Relaxed point defects in PrLuO3 (Pnma)

Each is one defect in a periodic cell, named by the atoms that it adds and removes. Nearby atoms may have rearranged, and its site needn't be the most stable one. Unless it was free, the lattice is the bulk crystal's, which may come from another functional.

One interstitial Lu atom (Lu17O48Pr16, charge +3), loosely relaxed in r2SCAN:
81
Lattice="0 0 11.5189 -6.0066 -8.343 5.7594 6.0066 -8.343 5.7594" pbc="T T T"
Lu -2.975 -4.172 2.898
Pr -0.247 -2.036 2.905
O 1.274 -3.456 4.062
O -1.67 -3.758 4.643
O -0.324 -6.404 4.891
Lu 0.352 -4.586 5.57
Lu -5.926 -8.293 5.843
Pr 3.389 -6.496 5.892
Pr -2.66 -6.131 5.852
Lu -1.38 -2.467 6.261
O 0.528 -2.005 6.664
O 1.891 -7.998 6.904
O -4.212 -7.566 6.915
O 1.869 -4.996 6.933
O -1.094 -4.501 7.33
O -1.188 -7.682 7.456
O 4.884 -7.882 7.643
O -2.741 -10.411 7.883
O 3.389 -10.45 7.997
Lu -3.007 -8.29 8.578
Pr 0.331 -6.252 8.55
Lu 3.017 -4.235 8.64
Pr -0.439 -10.459 8.686
Lu 3.034 -8.399 8.731
Pr -0.23 -2.031 9.085
O -3.27 -6.184 9.315
O 2.647 -6.335 9.431
O 1.119 -11.95 9.749
O 1.096 -8.919 9.747
O -4.843 -8.79 9.732
O 1.229 -3.656 9.805
O -1.817 -11.923 10.346
O -1.854 -8.867 10.311
O -1.789 -3.52 10.378
O 4.204 -9.162 10.612
O -0.347 -14.632 10.778
O -0.373 -6.209 10.761
Pr 2.028 -10.403 11.324
Pr -3.223 -10.373 11.424
Lu -0.132 -12.613 11.502
Lu -5.89 -8.189 11.525
Lu -0.154 -8.248 11.453
Pr -2.709 -6.177 11.628
Lu 0.004 -4.186 11.551
Pr 3.315 -6.29 11.676
O -0.017 -10.403 12.192
O 0.355 -2.078 12.175
O 1.876 -12.783 12.51
O 1.733 -7.873 12.627
O -4.197 -7.67 12.697
O 1.767 -4.819 12.692
O -1.295 -7.734 13.189
O -1.208 -13.177 13.266
O 4.813 -7.76 13.266
O -1.207 -4.758 13.257
O 3.334 -10.39 13.606
O -2.716 -10.47 13.713
Pr 0.316 -6.36 14.144
Pr 0.361 -14.57 14.343
Lu 2.997 -12.468 14.423
Lu -2.994 -8.334 14.418
Lu 2.999 -8.338 14.414
Lu 2.983 -4.196 14.412
Pr -0.38 -10.474 14.548
O 2.592 -6.26 15.192
O -3.346 -6.241 15.159
O 1.152 -12.049 15.466
O 1.224 -8.998 15.53
O -4.722 -8.899 15.647
O -1.808 -12.016 16.137
O -1.745 -9.007 16.087
O 4.207 -8.849 16.205
O -0.362 -14.595 16.556
Pr -3.269 -10.475 17.131
Lu -0.002 -12.515 17.283
Pr 2.664 -10.383 17.269
Lu -0.003 -8.403 17.264
O 0.286 -10.462 17.986
O 1.833 -13.004 18.412
O -1.202 -13.054 19.043
Pr 0.339 -14.559 20.054

One interstitial Lu atom (Lu17O48Pr16, charge +2, atomic moments summing to 0.8 μB), loosely relaxed in r2SCAN:
81
Lattice="0 0 11.5189 -6.0066 -8.343 5.7594 6.0066 -8.343 5.7594" pbc="T T T"
Pr -0.224 -2.085 2.946
O 1.373 -3.421 4.128
O -1.406 -3.908 4.404
O -0.304 -6.47 4.881
Lu 0.449 -4.666 5.555
Lu -5.919 -8.298 5.834
Pr 3.486 -6.441 5.901
Pr -2.626 -6.211 5.854
Lu -1.531 -2.761 6.134
O 0.387 -2.058 6.585
O 1.958 -8.008 6.823
O -4.189 -7.613 6.904
O 1.935 -5.001 6.96
O -1.087 -4.636 7.267
O -1.158 -7.775 7.479
O 4.867 -7.818 7.6
O -2.732 -10.418 7.886
O 3.421 -10.449 7.938
Lu -3.024 -8.309 8.593
Pr 0.366 -6.339 8.597
Lu -2.99 -12.524 8.684
Lu 2.991 -12.471 8.696
Pr -0.416 -10.4 8.699
Lu 3.053 -8.416 8.692
Lu 3.03 -4.261 8.674
Pr -0.228 -2.026 8.96
O -3.261 -6.194 9.312
O 2.708 -6.345 9.438
O 1.005 -8.668 9.622
O -4.895 -8.74 9.696
O 1.201 -11.727 9.811
O 1.203 -3.676 9.776
O -1.772 -3.456 10.319
O -1.762 -11.926 10.364
O -1.927 -8.88 10.352
O 4.236 -9.255 10.521
O -0.272 -14.581 10.799
O -0.433 -6.198 10.766
Lu 0.007 -12.524 11.515
Pr -3.221 -10.419 11.491
Pr 1.992 -9.981 11.459
Lu -0.236 -8.25 11.463
Lu -0.045 -4.162 11.511
Pr -2.775 -6.214 11.666
Pr 3.33 -6.188 11.694
O 0.34 -2.07 12.189
O -0.151 -10.389 12.276
O 2.005 -12.792 12.48
O 1.697 -7.788 12.647
O -4.248 -7.762 12.717
O 1.734 -4.744 12.716
O -1.343 -7.695 13.206
O 4.744 -7.698 13.239
O -1.308 -4.775 13.154
O -1.126 -13.087 13.313
O 3.402 -10.36 13.613
O -2.778 -10.479 13.787
Pr 0.248 -6.288 14.122
Pr 0.364 -14.589 14.384
Lu 2.998 -12.475 14.414
Lu 2.979 -8.304 14.434
Lu -3.006 -8.335 14.451
Pr -0.412 -10.532 14.565
O -3.359 -6.236 15.17
O 2.541 -6.228 15.235
O 1.152 -12.106 15.471
O 1.229 -9.067 15.512
O -4.754 -8.895 15.626
O -1.762 -9.027 16.12
O -1.851 -12.081 16.228
O 4.22 -8.778 16.184
O -0.349 -14.619 16.591
Pr -3.311 -10.49 17.148
Pr 2.71 -10.338 17.239
Lu 0.027 -16.638 17.29
Lu 0.015 -12.523 17.316
Lu 0.026 -8.435 17.253
O 0.342 -10.483 18.004
O 1.763 -13.092 18.496
O -1.203 -13.069 19.055
Pr 0.33 -14.599 20.041

O in place of one Pr atom (Lu16O49Pr15, charge +1), loosely relaxed in r2SCAN:
80
Lattice="0 0 11.5189 -6.0066 -8.343 5.7594 6.0066 -8.343 5.7594" pbc="T T T"
Pr -0.35 -2.154 2.999
O 1.183 -3.721 3.976
O -1.77 -3.616 4.597
O -0.316 -6.247 5.095
Lu 0.03 -0.137 5.739
Lu -5.954 -8.294 5.79
Lu -0.002 -8.323 5.801
Pr -2.649 -6.286 5.818
Pr 3.301 -6.308 5.807
Lu 0.026 -4.182 5.798
O 0.33 -2.088 6.517
O -3.973 -8.027 6.67
O 1.995 -4.614 6.812
O 1.769 -7.746 6.922
O 4.605 -7.867 7.313
O -1.163 -7.867 7.586
O -1.096 -4.654 7.613
O 3.283 -10.437 7.937
O -2.663 -10.467 7.973
Pr 0.241 -6.29 8.626
Lu -3.117 -8.287 8.667
Lu 2.988 -8.327 8.661
Lu 2.958 -4.134 8.726
Pr -0.36 -10.36 8.78
Pr -0.383 -2.176 8.8
O -3.114 -6.261 9.401
O 2.627 -6.238 9.371
O 1.117 -11.992 9.74
O -4.749 -9.113 9.841
O 1.186 -8.9 9.81
O 1.194 -3.644 9.809
O -1.785 -12.097 10.446
O -1.807 -8.956 10.379
O 4.226 -8.912 10.363
O -1.813 -3.616 10.404
O -0.31 -14.605 10.811
O -0.287 -6.281 10.887
Pr -3.299 -10.55 11.378
Pr 2.682 -10.502 11.445
Lu 0.106 -12.591 11.543
Lu -0.029 -8.392 11.555
Lu -0.005 -4.167 11.568
Pr 3.234 -6.288 11.651
Pr -2.644 -6.232 11.65
O 0.293 -10.486 12.275
O 0.311 -2.085 12.254
O 2.082 -12.849 12.397
O -4.261 -7.697 12.628
O 1.784 -7.808 12.662
O 1.78 -4.797 12.69
O 4.767 -7.682 13.097
O -1.199 -7.803 13.301
O -1.21 -4.727 13.301
O -2.628 -10.459 13.643
O -0.939 -13.228 13.716
O 3.342 -10.426 13.68
Pr 0.336 -6.262 14.33
O -0.247 -14.293 14.44
Lu 2.905 -12.584 14.403
Lu -3.055 -8.37 14.363
Lu 3.033 -8.353 14.361
Pr -0.319 -10.318 14.555
O -3.349 -6.267 15.099
O 2.717 -6.286 15.085
O -4.866 -8.908 15.465
O 1.214 -8.783 15.542
O 1.289 -11.727 15.607
O -0.496 -14.313 15.798
O -1.786 -11.772 16.13
O 4.26 -8.907 16.085
O -1.801 -8.827 16.115
Lu 0.006 -12.381 17.229
Pr 2.725 -10.379 17.157
Pr -3.325 -10.308 17.249
O 0.321 -10.408 18.019
O 1.745 -13.108 18.392
O -1.241 -13.18 18.847
Pr 0.311 -14.6 20.013
Lu -2.973 -12.547 20.142
Lu 2.961 -12.515 20.154

O in place of one Pr atom (Lu16O49Pr15, charge -1, atomic moments summing to 1.7 μB), loosely relaxed in r2SCAN:
80
Lattice="0 0 11.5189 -6.0066 -8.343 5.7594 6.0066 -8.343 5.7594" pbc="T T T"
Pr -0.339 -2.134 2.987
O 1.177 -3.703 3.989
O -1.784 -3.596 4.578
O -0.363 -6.26 5.057
Lu -5.949 -8.278 5.811
Lu -0.008 -8.325 5.78
Pr -2.668 -6.252 5.847
Lu -0.005 -4.188 5.784
Lu 0.02 -0.177 5.78
Pr 3.379 -6.267 5.921
O 0.339 -2.121 6.544
O -3.942 -8.032 6.641
O 1.814 -7.808 6.888
O 1.785 -4.761 6.902
O 4.703 -7.847 7.404
O -1.149 -7.827 7.578
O -1.174 -4.703 7.563
O -2.669 -10.445 7.923
O 3.327 -10.443 7.89
Lu -3.105 -8.284 8.647
Pr 0.3 -6.251 8.565
Lu 3.02 -8.345 8.652
Pr -0.369 -10.361 8.801
Pr -0.365 -2.159 8.82
O -3.175 -6.254 9.401
O 2.649 -6.263 9.389
O 1.125 -11.978 9.679
O 1.205 -8.913 9.807
O 1.193 -3.619 9.8
O -4.737 -9.107 9.862
O -1.756 -11.947 10.335
O -1.821 -8.895 10.402
O 4.236 -8.948 10.38
O -1.823 -3.599 10.394
O -0.283 -14.598 10.758
O -0.293 -6.256 10.837
Pr -3.271 -10.496 11.389
Pr 2.665 -10.496 11.442
Lu -0.003 -8.349 11.535
Lu -0.013 -4.161 11.537
Lu 0.05 -12.573 11.555
Pr -2.643 -6.273 11.63
Pr 3.242 -6.245 11.649
O 0.321 -10.429 12.245
O 0.322 -2.081 12.246
O 2.057 -12.812 12.394
O -4.248 -7.732 12.633
O 1.79 -7.745 12.667
O 1.797 -4.74 12.658
O -1.356 -12.995 13.104
O 4.779 -7.674 13.119
O -1.19 -7.79 13.293
O -1.188 -4.738 13.289
O -2.697 -10.416 13.672
O 3.347 -10.401 13.681
Pr 0.339 -6.259 14.331
Lu 2.894 -12.57 14.408
Lu -2.996 -12.523 14.405
Lu -3.043 -8.352 14.391
Lu 3.032 -8.318 14.384
Pr -0.348 -10.373 14.495
O -0.104 -14.549 14.914
O -3.331 -6.254 15.11
O 2.709 -6.251 15.119
O -4.871 -8.902 15.465
O 1.186 -8.815 15.505
O 1.254 -11.745 15.606
O -1.774 -8.932 16.094
O 4.24 -8.875 16.114
O -0.324 -14.63 16.188
O -1.79 -11.954 16.15
Pr 2.713 -10.343 17.137
Pr -3.34 -10.365 17.2
Lu 0.021 -12.347 17.288
O 0.327 -10.401 18.045
O 1.775 -13.124 18.368
O -1.219 -13.147 18.899
Pr 0.329 -14.584 20.021
Lu 2.969 -12.506 20.137
Lu -2.983 -12.523 20.152

O in place of one Pr atom (Lu16O49Pr15, charge -3), loosely relaxed in r2SCAN:
80
Lattice="0 0 11.5189 -6.0066 -8.343 5.7594 6.0066 -8.343 5.7594" pbc="T T T"
Pr -0.382 -2.107 3.019
O 1.123 -3.725 3.958
O -1.787 -3.528 4.581
O -0.438 -6.261 5.022
Lu -0.037 -8.349 5.777
Lu -0.033 -4.173 5.774
Pr -2.738 -6.267 5.937
Pr 3.36 -6.273 5.958
O -3.968 -8.17 6.547
O 0.329 -2.118 6.487
O 1.7 -7.727 6.943
O 1.71 -4.794 6.931
O 4.584 -7.87 7.316
O -1.234 -7.806 7.51
O -1.235 -4.717 7.505
O -2.728 -10.45 7.913
O 3.281 -10.449 7.94
O -3.785 -6.261 8.445
Lu -3.119 -8.374 8.599
Lu 2.977 -8.329 8.639
Pr 0.209 -6.261 8.55
Lu 2.977 -4.196 8.639
Lu 2.948 -12.496 8.689
Pr -0.397 -10.452 8.736
Pr -0.401 -2.065 8.736
O 2.581 -6.261 9.391
O -2.684 -6.26 9.471
O 1.119 -11.944 9.71
O -4.755 -9.088 9.839
O 1.158 -8.944 9.788
O 1.153 -3.58 9.78
O -1.817 -11.918 10.361
O -1.816 -8.946 10.369
O 4.201 -8.883 10.379
O -1.822 -3.576 10.371
O -0.293 -14.603 10.74
O -0.315 -6.261 10.868
Pr -3.309 -10.438 11.435
Pr 2.607 -10.449 11.425
Lu -0.016 -8.367 11.519
Lu -5.991 -8.34 11.481
Lu -0.018 -4.154 11.514
Lu -0.008 -16.643 11.557
Lu -0.009 -12.564 11.556
Pr 3.319 -6.263 11.565
Pr -2.606 -6.269 11.831
O 2.042 -12.699 12.303
O 0.258 -10.424 12.284
O 0.261 -2.101 12.278
O -4.146 -7.823 12.629
O 1.825 -7.791 12.624
O 1.835 -4.717 12.61
O -1.426 -13.004 13.071
O -1.206 -7.766 13.302
O -1.206 -4.755 13.298
O 4.88 -7.944 13.366
O -2.722 -10.422 13.704
O 3.273 -10.418 13.671
Pr 0.352 -6.259 14.338
Lu 2.886 -12.492 14.359
Lu 2.997 -8.341 14.401
Lu 2.999 -4.181 14.399
Pr -0.379 -10.417 14.546
Lu -3.056 -8.372 14.452
O -3.367 -6.261 15.114
O 2.695 -6.259 15.122
O -4.892 -8.914 15.464
O 1.135 -8.812 15.492
O 1.254 -11.781 15.607
O -1.81 -11.993 16.143
O -1.781 -9.001 16.098
O 4.197 -8.945 16.115
O -0.368 -14.606 16.998
Lu 0.013 -12.53 17.247
Pr -3.396 -10.413 17.187
Pr 2.697 -10.407 17.187
O 0.329 -10.408 18.008
O 1.86 -13.053 18.388
O -1.124 -12.927 19.131
Pr 0.303 -14.61 19.965

O in place of one Pr atom (Lu16O49Pr15, charge -5), loosely relaxed in r2SCAN:
80
Lattice="0 0 11.5189 -6.0066 -8.343 5.7594 6.0066 -8.343 5.7594" pbc="T T T"
Pr -0.39 -2.078 3.037
O 1.146 -3.674 3.995
O -1.767 -3.495 4.547
O -0.434 -6.269 4.983
Lu -5.966 -8.292 5.809
Lu -0.041 -8.333 5.774
Lu -0.04 -4.201 5.781
Pr -2.822 -6.261 5.883
Pr 3.381 -6.27 5.999
O -3.86 -8.31 6.384
O 0.281 -2.114 6.474
O 1.711 -7.747 6.912
O 1.716 -4.789 6.908
O 4.601 -7.868 7.323
O -1.213 -7.868 7.54
O -1.23 -4.705 7.519
O -4.13 -6.27 7.839
O 3.264 -10.436 7.897
O -2.742 -10.432 8.018
Lu 2.952 -8.325 8.617
Lu -3.201 -8.059 8.591
Lu -3.202 -4.475 8.59
Lu 2.94 -4.196 8.62
Lu -2.983 -12.519 8.699
Lu 2.914 -12.458 8.677
Pr 0.047 -6.276 8.714
Pr -0.457 -2.11 8.738
Pr -0.451 -10.371 8.752
O 2.563 -6.258 9.377
O 1.051 -11.955 9.644
O -2.359 -6.265 9.619
O -4.768 -9.019 9.817
O 1.145 -8.905 9.807
O 1.149 -3.569 9.799
O 4.215 -8.872 10.343
O -1.789 -11.885 10.396
O -1.805 -8.881 10.43
O -1.81 -3.633 10.419
O -0.285 -14.595 10.736
O -0.074 -6.252 11.103
Pr -3.336 -10.377 11.373
Pr 2.676 -10.406 11.517
Lu 0.035 -12.564 11.568
Lu -0.002 -8.403 11.582
Pr 3.279 -6.259 11.565
Lu -0.004 -4.104 11.56
Pr -2.519 -6.267 11.812
O 2.14 -12.561 12.157
O 0.293 -10.437 12.318
O 0.298 -2.073 12.301
O -4.122 -7.844 12.581
O 1.881 -4.654 12.648
O 1.856 -7.822 12.673
O -1.411 -12.982 13.085
O 4.833 -7.936 13.34
O -1.178 -7.79 13.361
O -1.17 -4.693 13.354
O -2.743 -10.429 13.665
O 3.259 -10.445 13.761
Pr 0.351 -6.24 14.302
Lu -3.077 -8.407 14.441
Lu 3.004 -8.354 14.451
Pr -0.388 -10.478 14.571
O -3.392 -6.256 15.058
O 2.676 -6.263 15.171
O -5.005 -8.804 15.344
O 1.166 -8.902 15.537
O 1.239 -11.872 15.593
O -1.8 -12.022 16.118
O -1.758 -9.051 16.061
O 4.215 -8.968 16.151
O -0.412 -14.612 16.977
Pr 2.664 -10.471 17.123
Lu 0.009 -16.666 17.239
Lu 0.008 -12.556 17.263
Pr -3.311 -10.468 17.307
O 0.271 -10.423 18.002
O 1.874 -13.047 18.355
O -1.167 -12.975 19.115
Pr 0.307 -14.647 19.975

O in place of one Pr atom (Lu16O49Pr15, charge -2, atomic moments summing to 0.9 μB), loosely relaxed in r2SCAN:
80
Lattice="0 0 11.5189 -6.0066 -8.343 5.7594 6.0066 -8.343 5.7594" pbc="T T T"
Pr -0.346 -2.139 2.988
O 1.2 -3.682 4.019
O -1.787 -3.635 4.58
O -0.365 -6.252 5.063
Lu -0.015 -8.338 5.792
Pr -2.674 -6.268 5.847
Lu -0.006 -4.182 5.79
Lu 0.017 -0.162 5.762
Pr 3.351 -6.283 5.932
O 0.367 -2.129 6.546
O -4.002 -8.012 6.653
O 1.743 -4.802 6.946
O 1.725 -7.746 6.965
O 4.563 -7.93 7.246
O -1.211 -7.78 7.538
O -1.17 -4.661 7.588
O 3.301 -10.477 7.946
O -2.698 -10.416 7.909
Pr 0.314 -6.241 8.531
Lu -3.135 -8.28 8.632
Pr -0.368 -10.424 8.743
Lu 3.025 -8.334 8.663
Pr -0.362 -2.21 8.805
O 2.687 -6.275 9.429
O -3.192 -6.234 9.382
O 1.111 -12.037 9.653
O -4.754 -9.111 9.849
O 1.205 -8.977 9.794
O 1.199 -3.675 9.803
O -1.736 -11.9 10.303
O 4.255 -9.001 10.35
O -1.841 -8.873 10.391
O -1.828 -3.629 10.406
O -0.307 -14.617 10.709
O -0.281 -6.281 10.827
Pr -3.267 -10.485 11.39
Pr 2.646 -10.531 11.395
Lu 0.03 -16.628 11.532
Lu 0.002 -8.372 11.504
Lu -0.006 -4.193 11.544
Lu 0.024 -12.599 11.553
Pr -2.63 -6.28 11.598
Pr 3.269 -6.224 11.672
O 0.304 -10.451 12.24
O 0.291 -2.103 12.247
O 2.026 -12.844 12.407
O 1.809 -7.771 12.625
O -4.225 -7.741 12.618
O 1.789 -4.752 12.678
O -1.414 -13.055 13.028
O 4.772 -7.646 13.121
O -1.16 -7.864 13.308
O -1.188 -4.794 13.286
O 3.359 -10.408 13.609
O -2.705 -10.424 13.67
Pr 0.37 -6.316 14.35
Lu -2.963 -12.542 14.396
Lu 2.879 -12.542 14.393
Lu -3.072 -8.352 14.381
Lu 3.049 -8.345 14.354
Lu -3.024 -4.202 14.369
Pr -0.355 -10.288 14.486
O -3.364 -6.277 15.115
O 2.752 -6.249 15.091
O 0.1 -14.153 15.413
O -4.838 -8.987 15.485
O 1.152 -8.682 15.464
O 1.325 -11.573 15.586
O 4.287 -8.978 16.014
O -1.763 -11.885 16.102
O -1.808 -8.886 16.114
O -0.301 -14.653 16.632
Lu 0.063 -12.405 17.161
Pr -3.359 -10.362 17.177
Pr 2.767 -10.35 17.19
O 0.356 -10.404 18.006
O 1.82 -13.101 18.326
O -1.19 -13.014 18.919
Pr 0.307 -14.519 19.981
Lu -2.981 -12.507 20.15

O in place of one Pr atom (Lu16O49Pr15, charge -4, atomic moments summing to 0.9 μB), loosely relaxed in r2SCAN:
80
Lattice="0 0 11.5189 -6.0066 -8.343 5.7594 6.0066 -8.343 5.7594" pbc="T T T"
Pr -0.388 -2.094 3.029
O 1.138 -3.695 3.975
O -1.78 -3.522 4.563
O -0.437 -6.268 4.996
Lu -0.033 -8.342 5.767
Lu -0.032 -4.189 5.772
Pr -2.763 -6.262 5.904
Pr 3.37 -6.268 5.989
O -3.921 -8.229 6.469
O 0.302 -2.117 6.473
O 1.704 -7.737 6.928
O 1.714 -4.787 6.919
O 4.598 -7.865 7.326
O -1.214 -7.86 7.519
O -1.228 -4.711 7.499
O 3.27 -10.442 7.914
O -2.733 -10.436 7.972
O -3.995 -6.266 8.123
Lu 2.962 -8.33 8.628
Lu -3.144 -8.215 8.62
Pr 0.112 -6.278 8.641
Lu 2.951 -4.191 8.632
Lu -2.991 -12.525 8.672
Lu 2.93 -12.481 8.676
Pr -0.423 -10.41 8.736
Pr -0.43 -2.077 8.726
O 2.563 -6.257 9.376
O -2.451 -6.265 9.553
O 1.089 -11.947 9.677
O -4.763 -9.059 9.831
O 1.15 -8.926 9.797
O 1.156 -3.55 9.794
O -1.805 -11.899 10.38
O -1.812 -8.912 10.398
O 4.204 -8.887 10.36
O -1.814 -3.603 10.387
O -0.289 -14.596 10.755
O -0.16 -6.254 11
Pr -3.329 -10.409 11.403
Pr 2.646 -10.445 11.474
Lu -0.008 -4.121 11.533
Lu 0.005 -16.649 11.557
Lu 0.002 -12.552 11.556
Lu -0.007 -8.389 11.554
Pr 3.284 -6.259 11.559
Pr -2.561 -6.267 11.799
O 2.081 -12.642 12.235
O 0.281 -10.43 12.305
O 0.285 -2.081 12.29
O -4.135 -7.832 12.597
O 1.859 -4.679 12.633
O 1.833 -7.799 12.659
O -1.412 -12.98 13.089
O -1.193 -7.769 13.326
O -1.186 -4.716 13.321
O 4.855 -7.95 13.355
O -2.736 -10.421 13.684
O 3.265 -10.442 13.719
Pr 0.353 -6.241 14.304
Lu 2.864 -12.656 14.376
Lu -3.062 -8.383 14.44
Lu 2.995 -8.349 14.427
Pr -0.385 -10.463 14.562
O -3.379 -6.257 15.093
O 2.684 -6.263 15.157
O -4.963 -8.825 15.384
O 1.157 -8.881 15.519
O 1.244 -11.834 15.606
O -1.811 -12.006 16.135
O -1.772 -9.024 16.077
O 4.2 -8.955 16.135
O -0.411 -14.612 16.977
Pr 2.67 -10.442 17.148
Lu 0.006 -16.671 17.236
Lu 0.006 -12.552 17.259
Pr -3.349 -10.429 17.259
O 0.298 -10.419 18.001
O 1.865 -13.055 18.368
O -1.144 -12.96 19.129
Pr 0.306 -14.643 19.985

O in place of one Lu atom (Lu15O49Pr16, charge +1), loosely relaxed in r2SCAN:
80
Lattice="0 0 11.5189 -6.0066 -8.343 5.7594 6.0066 -8.343 5.7594" pbc="T T T"
Pr -0.317 -1.943 2.762
O 1.144 -3.558 3.944
O -1.889 -3.495 4.664
O -0.292 -6.183 5.088
Lu -0.07 -4.077 5.701
Lu 0.03 -8.285 5.831
Pr -2.67 -6.318 5.859
Pr 3.224 -6.164 5.925
O 0.323 -2.009 6.483
O 1.836 -4.545 6.83
O -3.997 -7.915 6.884
O 1.758 -7.644 6.992
O -1.223 -4.609 7.495
O -1.154 -7.721 7.556
O 4.781 -7.975 7.68
O 3.266 -10.417 7.941
O -2.664 -10.445 7.966
Pr 0.319 -6.094 8.516
Lu 3.008 -12.477 8.689
Pr -0.336 -10.569 8.717
Lu -2.905 -8.339 8.709
Lu 2.923 -8.347 8.687
Pr -0.265 -2.095 8.743
O -3.312 -6.253 9.376
O 2.649 -6.229 9.367
O 1.079 -3.79 9.621
O 1.016 -12.267 9.707
O -4.841 -8.812 9.715
O 1.23 -9.112 9.843
O -1.747 -9.126 10.399
O -1.868 -12.209 10.457
O 4.091 -8.693 10.527
O -1.894 -3.738 10.474
O -0.514 -15.05 10.701
O -0.354 -6.355 10.759
Pr -3.355 -10.574 11.374
Lu -0.017 -8.392 11.489
Lu -5.961 -8.289 11.502
Lu 0.054 -4.249 11.511
Lu -0.004 -12.44 11.632
Pr 2.741 -10.304 11.556
Pr 3.353 -6.345 11.589
Pr -2.669 -6.096 11.604
O 0.373 -2.258 12.188
O 0.377 -10.487 12.324
O 1.885 -7.949 12.618
O -4.206 -7.599 12.637
O 1.741 -13.22 12.674
O 1.757 -4.961 12.69
O -1.239 -13.271 13.219
O -1.093 -7.843 13.3
O 4.85 -7.741 13.298
O -1.219 -4.749 13.273
O -2.621 -10.41 13.607
O 3.37 -10.372 13.857
Pr 0.378 -14.818 14.176
Lu -2.972 -8.31 14.309
Pr 0.299 -6.231 14.336
Lu 2.956 -4.195 14.341
Lu -2.956 -12.468 14.438
Lu 2.954 -12.523 14.401
Lu 3.022 -8.255 14.395
Pr -0.322 -10.277 14.607
O -3.285 -6.247 15.087
O 2.632 -6.249 15.159
O -4.709 -8.957 15.361
O 1.191 -11.838 15.532
O 1.319 -8.863 15.652
O -1.826 -11.727 16.123
O -1.769 -8.712 16.117
O 4.399 -8.738 16.217
O -0.324 -14.55 16.494
O 5.512 -8.071 16.817
Lu -0.081 -12.48 17.196
Pr 2.624 -10.534 17.214
Pr -3.49 -10.055 17.248
O 0.325 -10.384 17.999
O 1.827 -12.889 18.35
O -1.183 -13.043 19.009
Pr 0.421 -14.534 19.955

O in place of one Lu atom (Lu15O49Pr16, charge -1), loosely relaxed in r2SCAN:
80
Lattice="0 0 11.5189 -6.0066 -8.343 5.7594 6.0066 -8.343 5.7594" pbc="T T T"
Pr -0.28 -1.97 2.753
O 1.169 -3.6 3.973
O -1.883 -3.513 4.65
O -0.241 -6.19 5.101
O 5.116 -7.825 5.541
Lu -0.071 -4.065 5.726
Lu 0.054 -8.296 5.831
Pr -2.645 -6.302 5.841
Pr 3.182 -6.104 5.807
O 0.308 -2.016 6.522
O -3.954 -7.89 6.887
O 1.802 -4.563 6.862
O 1.852 -7.682 6.953
O -1.264 -4.708 7.456
O -1.086 -7.771 7.594
O -2.659 -10.435 7.928
O 3.298 -10.416 7.911
O 4.988 -8.124 8.084
Pr 0.354 -6.107 8.491
Lu 3.006 -12.468 8.662
Pr -0.33 -10.548 8.715
Lu -2.889 -8.338 8.71
Lu 2.984 -8.341 8.715
Pr -0.25 -2.009 8.819
O -3.319 -6.257 9.392
O 2.643 -6.225 9.391
O 1.083 -3.768 9.613
O 1.017 -12.257 9.689
O 1.24 -9.14 9.832
O -4.717 -8.938 9.83
O -1.893 -12.171 10.428
O -1.722 -9.138 10.378
O -1.884 -3.716 10.465
O -0.574 -14.894 10.63
O 3.997 -8.685 10.685
O -0.358 -6.354 10.717
Pr -3.372 -10.538 11.356
Lu -0.009 -8.389 11.469
Lu -5.988 -8.317 11.487
Lu 0.06 -4.26 11.481
Lu -0.03 -12.487 11.596
Pr 2.694 -10.352 11.552
Pr 3.359 -6.375 11.607
Pr -2.66 -6.118 11.624
O 0.393 -2.287 12.18
O 0.338 -10.514 12.306
O 1.763 -13.182 12.634
O 1.836 -7.941 12.639
O -4.218 -7.609 12.629
O 1.743 -4.969 12.672
O -1.26 -13.312 13.196
O -1.122 -7.796 13.241
O 4.861 -7.741 13.31
O -1.213 -4.75 13.256
O -2.598 -10.422 13.587
O 3.361 -10.384 13.844
Pr 0.383 -14.803 14.18
Lu -2.981 -8.318 14.301
Pr 0.289 -6.25 14.32
Lu 2.954 -4.168 14.297
Lu -2.956 -12.468 14.429
Lu 2.969 -12.527 14.401
Lu 3.016 -8.274 14.382
Pr -0.33 -10.279 14.586
O -3.263 -6.234 15.072
O 2.619 -6.241 15.075
O -4.698 -8.938 15.379
O 1.186 -11.842 15.512
O 1.287 -8.855 15.618
O -1.81 -11.711 16.106
O -1.748 -8.686 16.114
O 4.342 -8.735 16.175
O -0.321 -14.56 16.489
Lu -0.071 -12.486 17.19
Pr 2.644 -10.498 17.195
Pr -3.517 -10.003 17.209
O 0.35 -10.394 17.993
O 1.84 -12.902 18.327
O -1.186 -13.062 18.991
Pr 0.416 -14.564 19.97
